Relaxed point defects in In7Te3As5 (Cm)

Each is one defect in a periodic cell, named by the atoms that it adds and removes. Nearby atoms may have rearranged, and its site needn't be the most stable one. Unless it was free, the lattice is the bulk crystal's, which may come from another functional.

In in place of one Te atom (As20In29Te11, charge -1), loosely relaxed in r2SCAN+rVV10:
60
Lattice="0.0025 0 -12.2076 8.6528 8.6549 6.1018 8.6528 -8.6549 6.1018" pbc="T T T"
In 2.202 1.978 -9.36
In 2.284 -2.253 -9.134
As 6.506 4.318 -7.592
Te 2.416 -0.067 -7.354
As 6.152 0.011 -7.434
In 8.438 -0.069 -6.187
In 8.663 4.273 -6.062
In 8.638 -6.988 -4.906
As 8.709 -2.239 -4.668
Te 4.314 -1.948 -4.65
Te 4.33 1.952 -4.726
Te 8.665 6.779 -4.672
As 8.696 2.096 -4.607
In 6.621 -2.345 -3.083
In 6.579 2.236 -3.059
In 10.734 -2.14 -2.939
In 10.759 1.982 -2.936
In 2.132 2.132 -2.928
In 2.085 -1.954 -2.847
As 10.798 -4.467 -1.655
As 6.512 -4.544 -1.645
As 10.803 4.253 -1.532
As 6.504 4.365 -1.522
As 10.432 -0.067 -1.358
Te 6.697 -0.049 -1.389
Te 15.319 0.134 -1.299
As 1.823 0.144 -1.244
In 8.66 -4.471 -0.094
In 4.391 -4.252 -0.076
In 12.915 -4.254 -0.074
In 12.697 0.046 -0.089
In 4.164 0.071 -0.084
In 4.332 4.268 -0.008
In 12.983 4.26 -0.024
In 8.66 4.437 0.019
Te 8.663 -1.982 1.305
As 13.042 -2.111 1.449
Te 8.657 1.946 1.358
As 8.693 -6.541 1.517
As 4.357 -2.104 1.452
As 12.965 2.135 1.518
As 4.478 2.151 1.529
As 8.698 6.576 1.55
In 6.545 -6.301 3.018
In 10.92 -2.21 2.976
In 15.163 1.748 3.009
In 10.863 2.291 3.04
In 6.439 -1.965 3.094
In 6.59 6.458 3.101
In 15.067 -2.029 3.203
In 6.512 2.063 3.203
As 6.464 -4.172 4.528
As 10.833 -4.276 4.556
As 10.803 4.414 4.599
Te 10.998 0.022 4.734
As 14.706 -0.058 4.876
In 17.075 0.002 5.981
In 8.629 -4.482 6.071
Te 12.989 -1.929 7.537
Te 12.967 1.95 7.465

In in place of one Te atom (As20In29Te11, charge -3), relaxed in r2SCAN+rVV10:
60
Lattice="0.0025 0 -12.2076 8.6528 8.6549 6.1018 8.6528 -8.6549 6.1018" pbc="T T T"
In 2.28 -2.182 -9.094
As 6.489 4.261 -7.618
Te 2.362 0.047 -7.4
As 6.151 0.011 -7.44
In 8.427 -0.076 -6.181
In 8.659 4.228 -6.095
In 8.672 -4.643 -5.768
In 8.647 -7.459 -5.377
Te 4.388 -1.977 -4.744
Te 4.326 1.976 -4.707
Te 8.667 6.698 -4.692
As 8.708 -2.197 -4.619
As 8.698 2.069 -4.605
In 10.33 -6.434 -3.291
In 6.962 -6.749 -3.149
In 6.583 2.261 -3.059
In 6.619 -2.309 -3.038
In 2.167 -2.03 -2.958
In 10.749 -2.062 -2.913
In 10.771 2.012 -2.935
As 6.499 -4.478 -1.577
As 10.821 -4.351 -1.571
As 10.829 4.281 -1.535
As 6.478 4.382 -1.515
As 1.877 0.024 -1.359
Te 6.655 0.002 -1.356
As 10.482 -0.006 -1.314
In 8.661 -4.371 -0.056
In 4.363 -4.195 -0.057
In 12.942 -4.213 -0.033
In 4.12 0.105 -0.02
In 12.744 0.093 -0.029
In 4.27 4.182 -0.035
In 13.034 4.189 -0.046
In 8.664 4.422 -0.02
Te 8.66 -1.922 1.382
Te 8.643 1.971 1.381
As 8.697 -6.511 1.497
As 4.353 -2.08 1.506
As 13.063 -2.083 1.503
As 8.697 6.532 1.53
As 13.163 2.144 1.592
As 4.211 2.162 1.625
In 6.573 -6.296 3.03
In 10.934 -2.247 3.031
In 10.948 2.274 2.981
In 6.524 6.339 2.992
In 6.381 2.031 3.119
In 10.757 -6.523 3.189
In 6.433 -2.036 3.175
In 15.087 -1.976 3.239
As 10.727 -4.308 4.609
As 6.579 -4.234 4.621
As 10.811 4.383 4.569
Te 10.985 0.034 4.734
As 14.809 0.092 4.783
In 17.094 -0.011 6.013
Te 12.941 -1.969 7.442
Te 12.975 1.992 7.471
Te 15.245 -0.012 10.745

In in place of one Te atom (As20In29Te11, charge +2, atomic moments summing to 0.5 μB), relaxed in r2SCAN+rVV10:
60
Lattice="0.0025 0 -12.2076 8.6528 8.6549 6.1018 8.6528 -8.6549 6.1018" pbc="T T T"
In 2.117 2.079 -9.31
In 2.284 -2.254 -9.126
As 6.446 -4.219 -7.648
As 6.486 4.327 -7.612
Te 2.395 0.003 -7.427
As 6.131 0.008 -7.399
In 8.44 -0.041 -6.202
In 8.592 -4.463 -6.131
In 9.065 -7.47 -5.548
Te 4.343 1.946 -4.771
As 8.709 -2.239 -4.67
Te 4.272 -1.887 -4.681
Te 8.665 6.776 -4.676
As 8.699 2.106 -4.601
In 6.596 -2.21 -3.126
In 6.571 2.271 -3.083
In 10.75 -2.053 -2.97
In 10.769 2.004 -2.94
As 10.763 -4.377 -1.677
As 6.506 -4.322 -1.552
As 10.788 4.263 -1.53
As 6.497 4.385 -1.535
Te 6.765 0.016 -1.381
As 2.045 0.135 -1.39
As 10.45 -0.029 -1.338
Te 15.331 0.129 -1.292
In 12.911 -4.266 -0.095
In 12.715 -0.015 -0.065
In 8.686 -4.401 -0.046
In 4.35 -4.217 0.004
In 4.28 0.071 -0.032
In 4.36 4.305 0.011
In 12.943 4.318 -0.019
In 8.643 4.422 0.007
Te 8.665 -1.924 1.333
Te 8.633 1.944 1.372
As 8.685 -6.492 1.528
As 12.971 -2.157 1.485
As 4.382 -2.086 1.518
As 4.385 2.186 1.545
As 12.977 2.151 1.471
As 8.69 6.571 1.524
In 6.526 -6.313 3.014
In 10.855 2.271 3.047
In 10.821 -6.458 3.097
In 10.858 -2.214 3.05
In 15.041 -2.046 3.145
In 6.6 6.441 3.078
In 6.484 -1.962 3.15
In 6.463 2.051 3.22
In 10.71 6.588 3.208
In 14.826 2.043 3.32
As 10.828 -4.324 4.623
As 10.819 4.383 4.617
Te 11.013 0.026 4.76
As 14.847 -0.043 4.806
In 17.15 0.044 6.036
In 8.646 4.244 6.096
Te 13.023 -1.868 7.503
Te 12.969 1.951 7.454

In in place of one Te atom (As20In29Te11, charge -2, atomic moments summing to 0.6 μB), relaxed in r2SCAN+rVV10:
60
Lattice="0.0025 0 -12.2076 8.6528 8.6549 6.1018 8.6528 -8.6549 6.1018" pbc="T T T"
In 2.273 -2.221 -9.122
As 6.51 4.304 -7.602
Te 2.4 -0.032 -7.358
As 6.154 0.009 -7.438
In 8.431 -0.078 -6.172
In 8.643 -4.545 -6.044
In 8.66 4.288 -6.046
In 8.64 -7.134 -5.01
As 8.707 -2.243 -4.657
Te 4.35 -1.969 -4.693
Te 4.334 1.957 -4.715
Te 8.674 6.817 -4.696
As 8.697 2.086 -4.612
In 10.716 -6.581 -3.245
In 6.622 -2.343 -3.072
In 6.588 2.238 -3.058
In 10.74 -2.118 -2.942
In 2.125 -1.971 -2.885
In 10.755 1.991 -2.936
In 2.121 2.112 -2.922
As 6.501 -4.515 -1.605
As 10.818 -4.415 -1.608
As 10.809 4.264 -1.54
As 6.502 4.375 -1.533
Te 6.669 -0.04 -1.38
Te 15.312 0.07 -1.354
As 10.458 -0.055 -1.349
As 1.816 0.099 -1.268
In 8.663 -4.44 -0.078
In 4.368 -4.225 -0.063
In 12.941 -4.24 -0.053
In 4.134 0.082 -0.061
In 12.725 0.058 -0.08
In 4.315 4.234 -0.033
In 13.001 4.227 -0.039
In 8.66 4.435 0.004
Te 8.663 -1.965 1.332
Te 8.649 1.953 1.359
As 8.696 -6.538 1.506
As 4.351 -2.09 1.478
As 13.059 -2.098 1.466
As 13.017 2.134 1.542
As 8.697 6.556 1.546
As 4.404 2.158 1.557
In 6.556 -6.321 3.017
In 10.932 -2.223 2.989
In 15.284 1.815 3.013
In 10.88 2.293 3.022
In 6.437 -1.992 3.122
In 6.553 6.422 3.055
In 15.088 -1.999 3.205
In 6.475 2.054 3.181
As 6.498 -4.205 4.544
As 10.8 -4.294 4.558
As 10.797 4.409 4.592
Te 10.983 0.026 4.725
As 14.732 -0.016 4.856
In 17.081 -0.011 5.991
Te 12.962 -1.95 7.486
Te 12.963 1.967 7.467

In in place of one As atom (As19In29Te12, charge -2), relaxed in r2SCAN+rVV10:
60
Lattice="0.0025 0 -12.2076 8.6528 8.6549 6.1018 8.6528 -8.6549 6.1018" pbc="T T T"
In 2.277 -2.235 -9.216
In 2.264 2.249 -9.237
Te 2.437 0.018 -7.506
As 6.062 -0.008 -7.465
In 8.356 -0.012 -6.221
Te 8.695 -6.694 -4.803
Te 8.725 6.678 -4.806
Te 4.361 -1.97 -4.746
Te 4.343 1.974 -4.745
As 8.687 -2.108 -4.605
As 8.676 2.084 -4.6
In 6.578 -2.301 -3.034
In 2.136 -2.052 -2.955
In 2.119 2.041 -2.954
In 6.558 2.299 -3.037
In 10.697 -2.048 -2.877
In 10.696 2.043 -2.88
As 6.526 -4.507 -1.634
As 6.54 4.507 -1.638
As 10.781 -4.322 -1.533
As 10.78 4.323 -1.528
As 1.838 -0.009 -1.354
Te 6.665 0.003 -1.383
Te 15.305 0.003 -1.369
As 10.429 -0.003 -1.296
In 4.406 -4.236 -0.109
In 12.977 -4.212 -0.06
In 4.113 0.001 -0.108
In 12.732 0 -0.087
In 4.413 4.24 -0.115
In 12.979 4.214 -0.059
In 8.606 -4.466 0.001
In 8.608 4.468 0.008
Te 8.687 -1.963 1.346
Te 8.671 1.963 1.357
As 8.739 -6.634 1.453
As 4.409 -2.137 1.46
As 13.146 -2.114 1.477
As 4.407 2.141 1.455
As 13.148 2.111 1.472
As 8.754 6.631 1.459
In 10.993 -2.271 2.946
In 10.992 2.264 2.935
In 6.671 -6.402 3.022
In 6.691 6.4 3.033
In 6.473 -2.021 3.128
In 6.458 2.027 3.143
In 15.212 -1.628 3.277
In 15.214 1.607 3.301
As 6.518 -4.265 4.548
As 10.848 -4.343 4.544
As 10.856 4.333 4.538
As 6.527 4.269 4.565
Te 10.917 0.004 4.691
In 14.038 -0.037 5.406
In 16.924 0.005 5.663
In 8.684 -4.228 6.075
In 8.702 4.207 6.085
Te 12.96 -2.062 7.605
Te 12.947 2.055 7.591

In in place of one As atom (As19In29Te12, charge -1, atomic moments summing to 0.6 μB), relaxed in r2SCAN+rVV10:
60
Lattice="0.0025 0 -12.2076 8.6528 8.6549 6.1018 8.6528 -8.6549 6.1018" pbc="T T T"
In 2.303 -2.242 -9.191
In 2.279 2.247 -9.21
Te 2.45 0.014 -7.485
As 6.048 -0.013 -7.463
In 8.312 -0.013 -6.178
Te 4.354 -1.97 -4.759
Te 4.336 1.97 -4.761
Te 8.666 -6.708 -4.733
Te 8.703 6.702 -4.736
As 8.702 -2.125 -4.608
As 8.693 2.103 -4.609
In 6.579 -2.253 -3.068
In 6.562 2.251 -3.074
In 2.1 -2.014 -3
In 2.089 2.011 -2.996
In 10.728 -2.031 -2.894
In 10.724 2.021 -2.895
As 6.536 -4.364 -1.556
As 6.541 4.368 -1.569
As 10.817 -4.298 -1.53
As 10.82 4.293 -1.524
As 1.82 -0.007 -1.35
Te 6.683 0.004 -1.373
Te 15.332 0.003 -1.377
As 10.471 -0.006 -1.283
In 4.364 -4.207 -0.097
In 4.111 0.002 -0.122
In 12.78 0.007 -0.061
In 4.375 4.21 -0.099
In 8.655 -4.449 0.023
In 13.005 -4.19 -0.032
In 13.013 4.19 -0.031
In 8.651 4.44 0.017
As 8.705 -6.683 1.383
Te 8.702 -1.952 1.354
Te 8.677 1.948 1.362
As 8.717 6.668 1.382
As 4.413 -2.121 1.471
As 13.175 -2.095 1.535
As 4.404 2.123 1.469
As 13.162 2.098 1.544
In 6.664 -6.418 2.991
In 10.988 -2.28 2.962
In 10.968 2.28 2.958
In 6.685 6.413 3
In 6.487 -2.029 3.14
In 6.463 2.025 3.154
In 15.247 -1.856 3.389
In 15.229 1.853 3.413
As 10.83 -4.38 4.528
As 6.522 -4.289 4.537
As 10.828 4.379 4.525
As 6.525 4.289 4.55
Te 10.845 0.004 4.686
In 13.886 -0.028 5.211
In 16.922 0 5.492
In 8.679 -4.258 6.074
In 8.684 4.244 6.084
Te 12.976 -2.028 7.532
Te 12.963 2.022 7.52

Te in place of one As atom (As39In56Te25, charge +1), relaxed in r2SCAN+rVV10:
120
Lattice="4.3296 -8.6549 -12.2086 4.3296 8.6549 -12.2086 17.3082 0 -0.0039" pbc="T T T"
In 15.118 -2.022 -21.248
In 15.114 2.022 -21.245
Te 11.077 -0.001 -19.69
Te 19.649 0 -19.662
Te 23.533 0 -19.689
As 14.782 -0.002 -19.632
In 17.075 0.001 -18.402
In 8.684 -4.242 -18.339
In 17.304 -4.231 -18.33
In 8.653 0.002 -18.253
In 8.686 4.243 -18.34
In 17.306 4.232 -18.33
Te 12.977 -1.959 -16.954
Te 12.974 1.961 -16.953
Te 21.624 -1.971 -16.941
Te 21.622 1.971 -16.939
As 8.713 -2.156 -16.755
As 17.348 -2.111 -16.801
As 17.347 2.113 -16.8
As 8.712 2.159 -16.753
In 10.901 -6.403 -15.28
In 19.542 -6.401 -15.286
In 6.553 -2.25 -15.266
In 15.22 -2.248 -15.283
In 6.55 2.248 -15.264
In 15.217 2.247 -15.283
In 10.904 6.402 -15.279
In 19.545 6.4 -15.286
In 10.815 -2.031 -15.114
In 19.42 -2.017 -15.139
In 10.812 2.032 -15.11
In 19.417 2.018 -15.136
As 15.131 -4.376 -13.757
As 15.132 4.375 -13.758
As 6.5 -4.379 -13.744
As 10.823 -4.29 -13.733
As 19.467 -4.279 -13.748
As 10.823 4.29 -13.729
As 19.467 4.279 -13.747
As 6.5 4.379 -13.745
Te 6.684 -0.002 -13.551
Te 15.334 0 -13.557
As 10.452 -0.002 -13.517
As 19.099 -0.001 -13.516
In 17.294 -4.403 -12.254
In 21.643 -4.208 -12.254
In 12.76 0.001 -12.307
In 21.409 0.002 -12.314
In 21.644 4.211 -12.254
In 17.294 4.406 -12.252
In 8.662 -4.422 -12.224
In 12.987 -4.227 -12.222
In 12.989 4.229 -12.222
In 8.66 4.424 -12.222
Te 4.351 -6.69 -10.873
Te 12.977 -6.695 -10.85
Te 4.355 6.693 -10.873
Te 12.983 6.697 -10.851
Te 8.66 -1.96 -10.846
Te 17.305 -1.958 -10.843
Te 8.656 1.96 -10.847
Te 17.301 1.96 -10.844
As 8.706 -6.546 -10.7
As 17.298 -6.537 -10.728
As 4.374 -2.107 -10.695
As 13.025 -2.108 -10.696
As 4.372 2.11 -10.695
As 13.023 2.109 -10.695
As 8.708 6.548 -10.7
As 17.302 6.54 -10.727
In 6.586 -6.38 -9.18
In 15.194 -6.395 -9.162
In 19.428 -6.412 -9.198
In 10.901 -2.251 -9.173
In 19.552 -2.224 -9.183
In 10.896 2.249 -9.175
In 19.548 2.224 -9.185
In 6.589 6.377 -9.179
In 15.2 6.394 -9.161
In 19.433 6.415 -9.198
In 6.461 -2.01 -9.046
In 15.104 -2.014 -9.042
In 6.457 2.01 -9.044
In 15.101 2.014 -9.039
As 10.817 -4.378 -7.641
As 6.505 -4.267 -7.643
As 15.134 -4.27 -7.64
As 19.467 -4.329 -7.61
As 6.505 4.265 -7.641
As 15.134 4.268 -7.637
As 19.467 4.329 -7.612
As 10.817 4.376 -7.644
Te 11.008 -0.001 -7.45
As 6.118 -0.002 -7.419
As 14.77 -0.002 -7.417
Te 19.666 0 -7.442
In 8.428 0.001 -6.214
In 17.077 0.001 -6.212
In 8.667 -4.227 -6.118
In 17.281 -4.222 -6.112
In 8.668 4.228 -6.119
In 17.282 4.223 -6.113
Te 4.325 -1.961 -4.737
Te 12.976 -1.959 -4.745
Te 4.322 1.963 -4.735
Te 12.973 1.961 -4.743
As 8.695 -2.104 -4.596
As 17.348 -2.102 -4.59
As 8.694 2.105 -4.596
As 17.346 2.103 -4.589
In 2.124 -2.022 -2.937
In 10.777 -2.018 -2.944
In 2.12 2.022 -2.934
In 10.774 2.019 -2.942
Te 6.682 -0.001 -1.351
Te 15.339 0 -1.353
As 1.802 -0.002 -1.316
As 10.44 -0.001 -1.319
In 4.109 0.001 -0.106
In 12.76 0.001 -0.142

As in place of one Te atom (As41In56Te23, charge -1), relaxed in r2SCAN+rVV10:
120
Lattice="4.3296 -8.6549 -12.2086 4.3296 8.6549 -12.2086 17.3082 0 -0.0039" pbc="T T T"
In 24.002 2.009 -21.41
In 15.11 -2.02 -21.253
In 15.079 2.023 -21.26
In 23.774 -1.995 -21.245
Te 11.001 0.039 -19.696
Te 19.671 0.002 -19.668
As 23.462 0.072 -19.694
As 14.787 -0.002 -19.631
In 8.434 -0.002 -18.437
In 17.094 -0.003 -18.419
In 8.667 4.235 -18.37
In 8.663 -4.221 -18.331
In 17.322 -4.223 -18.329
In 17.323 4.224 -18.343
Te 12.982 -1.966 -16.955
Te 21.646 -1.963 -16.957
Te 12.98 1.967 -16.954
Te 21.64 1.967 -16.955
As 8.687 -2.103 -16.798
As 17.369 -2.107 -16.792
As 8.7 2.116 -16.819
As 17.36 2.108 -16.802
In 10.895 -6.398 -15.284
In 19.557 -6.379 -15.265
In 6.566 -2.278 -15.261
In 15.228 -2.261 -15.285
In 6.58 2.254 -15.287
In 15.225 2.254 -15.289
In 10.899 6.404 -15.288
In 19.568 6.414 -15.282
In 10.776 -2.025 -15.151
In 10.773 2.02 -15.156
In 19.46 -2.042 -15.129
In 19.448 2.021 -15.145
As 6.494 4.38 -13.751
As 15.151 4.379 -13.75
As 6.448 -4.375 -13.702
As 15.149 -4.379 -13.741
As 10.814 -4.278 -13.743
As 19.519 -4.278 -13.709
As 10.819 4.277 -13.75
As 19.481 4.282 -13.749
Te 6.68 0 -13.564
Te 15.335 -0.001 -13.565
As 10.455 -0.001 -13.531
As 19.116 -0.004 -13.533
In 12.759 -0.002 -12.315
In 21.416 -0.035 -12.307
In 17.332 -4.453 -12.242
In 8.642 -4.45 -12.237
In 12.983 -4.232 -12.233
In 4.338 4.231 -12.224
In 12.987 4.228 -12.238
In 8.657 4.439 -12.232
In 17.319 4.437 -12.234
In 4.324 -4.435 -12.065
As 4.329 -6.777 -10.928
Te 12.983 -6.684 -10.831
Te 8.651 -1.979 -10.843
Te 17.324 -1.983 -10.846
Te 8.659 1.972 -10.846
Te 17.313 1.971 -10.849
Te 4.336 6.694 -10.847
Te 12.989 6.685 -10.844
As 8.642 -6.535 -10.663
As 17.406 -6.548 -10.679
As 4.376 -2.157 -10.719
As 13.029 -2.11 -10.699
As 4.373 2.097 -10.705
As 13.029 2.109 -10.7
As 8.698 6.556 -10.699
As 17.364 6.557 -10.704
In 6.345 -6.421 -9.329
In 15.26 -6.4 -9.193
In 10.895 -2.26 -9.183
In 19.58 -2.272 -9.174
In 10.901 2.256 -9.177
In 19.56 2.256 -9.179
In 6.574 6.422 -9.165
In 15.241 6.403 -9.179
In 15.123 -2.027 -9.051
In 6.435 -2.045 -9.042
In 6.451 2.02 -9.042
In 15.113 2.023 -9.042
As 19.486 -4.422 -7.684
As 6.483 -4.326 -7.692
As 10.821 -4.381 -7.64
As 15.156 -4.281 -7.644
As 6.492 4.28 -7.646
As 15.153 4.278 -7.64
As 10.825 4.379 -7.638
As 19.478 4.387 -7.649
Te 11.008 -0.002 -7.46
Te 19.663 0.002 -7.462
As 6.129 -0.007 -7.431
As 14.789 -0.005 -7.43
In 8.63 -4.238 -6.164
In 17.345 -4.234 -6.156
In 8.427 -0.006 -6.211
In 17.092 0.001 -6.205
In 8.657 4.226 -6.13
In 17.323 4.225 -6.125
Te 4.329 -1.967 -4.747
Te 12.989 -1.969 -4.745
Te 4.318 1.969 -4.739
Te 12.988 1.967 -4.738
As 8.696 -2.125 -4.608
As 17.364 -2.119 -4.604
As 8.696 2.105 -4.597
As 17.355 2.108 -4.587
In 10.779 -2.02 -2.95
In 2.135 -2.005 -2.933
In 2.128 2.045 -2.911
In 10.78 2.024 -2.938
Te 6.675 0.002 -1.355
As 1.795 0.008 -1.307
As 10.462 -0.003 -1.325
Te 15.352 0.008 -1.347
In 4.101 0.034 -0.086
In 12.767 0.027 -0.101
